Relaxed structures: Fm-3m TiN(100) on R-3m Bi2Te2S(0001)

5 cells of TiN(100) on 3 of Bi2Te2S(0001), with [001] along [1-210]; the film is strained by +4.6% and +0.6% in the plane and −0.8% along its normal. The learned potential PET-MAD placed the film on the substrate, for up to three pairs of terminations. DFT then relaxed up to 6 Å on each side of the interface, with the rest of the substrate held and the rest of the film rigid, and the same atoms of each slab alone.

The interface (18 Bi, 30 N, 9 S, 18 Te and 30 Ti atoms), relaxed in r2SCAN+rVV10:
105
Lattice="4.2592 0 0 -2.1296 11.0657 0 0 0 56" pbc="T T F"
Te 0.006 0.003 7.548
Te 2.135 3.692 7.548
Te 0.006 7.38 7.548
Bi 2.135 1.235 9.32
Bi 0.005 4.924 9.32
Bi 2.135 8.612 9.32
S 0.005 2.462 11.062
S 2.134 6.15 11.062
S 0.005 9.839 11.062
Bi 0 0 12.786
Bi 2.13 3.689 12.786
Bi 0 7.377 12.786
Te 2.13 1.23 14.563
Te 0 4.918 14.563
Te 2.13 8.607 14.563
Te 0 2.459 17.743
Te 2.13 6.148 17.743
Te 0 9.836 17.743
Bi 0 0 19.52
Bi 2.13 3.689 19.52
Bi 0 7.377 19.52
S 2.13 1.23 21.25
S 0 4.918 21.25
S 2.13 8.607 21.25
Bi 0 2.459 22.98
Bi 2.13 6.148 22.98
Bi 0 9.836 22.98
Te 0 0 24.757
Te 2.13 3.689 24.757
Te 0 7.377 24.757
Te 2.13 1.23 27.936
Te 0 4.918 27.936
Te 2.13 8.607 27.936
Bi 0 2.459 29.714
Bi 2.13 6.148 29.714
Bi 0 9.836 29.714
S 0.005 0.022 31.455
S 2.12 3.69 31.528
S -0.01 7.364 31.46
Bi 2.12 1.243 33.111
Bi 2.115 8.592 33.146
Bi -0.001 4.926 33.155
Te 0.002 2.453 34.916
Te -0.018 9.787 34.942
Te 2.118 6.206 34.957
N 2.042 9.098 37.948
N 2.038 0.262 37.974
N -0.096 2.444 38.026
N 2.038 4.622 37.973
Ti 2.042 6.839 38.01
N -0.087 6.85 37.951
Ti -0.089 9.116 38.005
Ti 4.168 0.251 38.072
Ti 2.035 2.439 38.09
Ti -0.091 4.63 38.073
N 4.168 0.221 40.042
N -0.091 4.664 40.043
Ti -0.089 6.894 40.04
N 2.041 6.871 40.022
N -0.091 9.078 40.02
Ti 2.04 9.06 40.041
Ti 2.039 0.209 40.073
Ti -0.093 2.441 40.094
N 2.037 2.441 40.059
Ti 2.038 4.674 40.072
Ti 4.168 0.226 42.136
Ti 2.038 2.44 42.144
Ti -0.091 4.657 42.135
Ti 2.039 6.868 42.126
Ti -0.091 9.08 42.125
N 2.038 0.228 42.175
N -0.091 2.441 42.187
N 2.038 4.655 42.175
N -0.09 6.869 42.162
N 2.039 9.08 42.163
N 4.169 0.227 44.235
N 2.039 2.44 44.235
N -0.09 4.653 44.235
N 2.039 6.866 44.235
N -0.09 9.079 44.235
Ti 2.037 0.227 44.26
Ti -0.093 2.441 44.26
Ti 2.037 4.654 44.26
Ti -0.093 6.867 44.26
Ti 2.037 9.08 44.26
N 2.038 0.225 46.346
Ti 4.167 0.226 46.326
N -0.091 2.438 46.346
Ti 2.037 2.439 46.326
Ti -0.093 4.652 46.326
N 2.038 4.652 46.346
N -0.091 6.865 46.346
Ti 2.037 6.865 46.326
Ti -0.093 9.079 46.326
N 2.038 9.078 46.346
Ti 2.039 0.224 48.303
Ti -0.091 2.437 48.303
Ti 2.039 4.65 48.303
Ti -0.091 6.863 48.303
Ti 2.039 9.076 48.303
N 4.169 0.228 48.461
N 2.04 2.441 48.461
N -0.09 4.654 48.461
N 2.04 6.867 48.461
N -0.09 9.081 48.461

The strained slab of Fm-3m TiN(100) alone (30 N and 30 Ti atoms), relaxed in r2SCAN+rVV10:
60
Lattice="4.2592 0 0 -2.1296 11.0657 0 0 0 24" pbc="T T F"
N 2.039 0.231 6.73
N -0.09 2.444 6.73
N 2.039 4.658 6.73
N -0.09 6.871 6.73
N 2.039 9.084 6.729
Ti 4.169 0.231 6.879
Ti 2.039 2.444 6.879
Ti -0.09 4.657 6.879
Ti 2.039 6.87 6.879
Ti -0.09 9.083 6.879
N 4.169 0.231 8.843
N 2.04 2.444 8.843
N -0.09 4.657 8.843
N 2.04 6.87 8.843
N -0.09 9.084 8.843
Ti 2.04 0.231 8.87
Ti -0.09 2.445 8.87
Ti 2.039 4.658 8.87
Ti -0.09 6.871 8.87
Ti 2.04 9.084 8.87
Ti 4.169 0.231 10.929
Ti 2.04 2.444 10.929
Ti -0.09 4.657 10.929
Ti 2.04 6.87 10.929
Ti -0.09 9.084 10.929
N 2.04 0.231 10.972
N -0.09 2.444 10.972
N 2.04 4.658 10.972
N -0.09 6.871 10.972
N 2.04 9.084 10.972
N 4.17 0.232 13.033
N 2.041 2.445 13.033
N -0.089 4.658 13.033
N 2.041 6.871 13.033
N -0.089 9.084 13.033
Ti 2.039 0.232 13.058
Ti -0.091 2.446 13.058
Ti 2.039 4.659 13.058
Ti -0.091 6.872 13.058
Ti 2.039 9.085 13.058
N 2.04 0.23 15.144
Ti 4.168 0.231 15.124
N -0.089 2.443 15.144
Ti 2.039 2.444 15.124
Ti -0.091 4.657 15.124
N 2.04 4.657 15.144
N -0.089 6.87 15.144
Ti 2.039 6.87 15.124
Ti -0.091 9.083 15.124
N 2.04 9.083 15.144
Ti 2.041 0.229 17.101
Ti -0.089 2.442 17.101
Ti 2.041 4.655 17.101
Ti -0.089 6.868 17.101
Ti 2.041 9.082 17.101
N 4.171 0.233 17.259
N 2.042 2.446 17.259
N -0.088 4.659 17.259
N 2.042 6.872 17.259
N -0.088 9.085 17.259
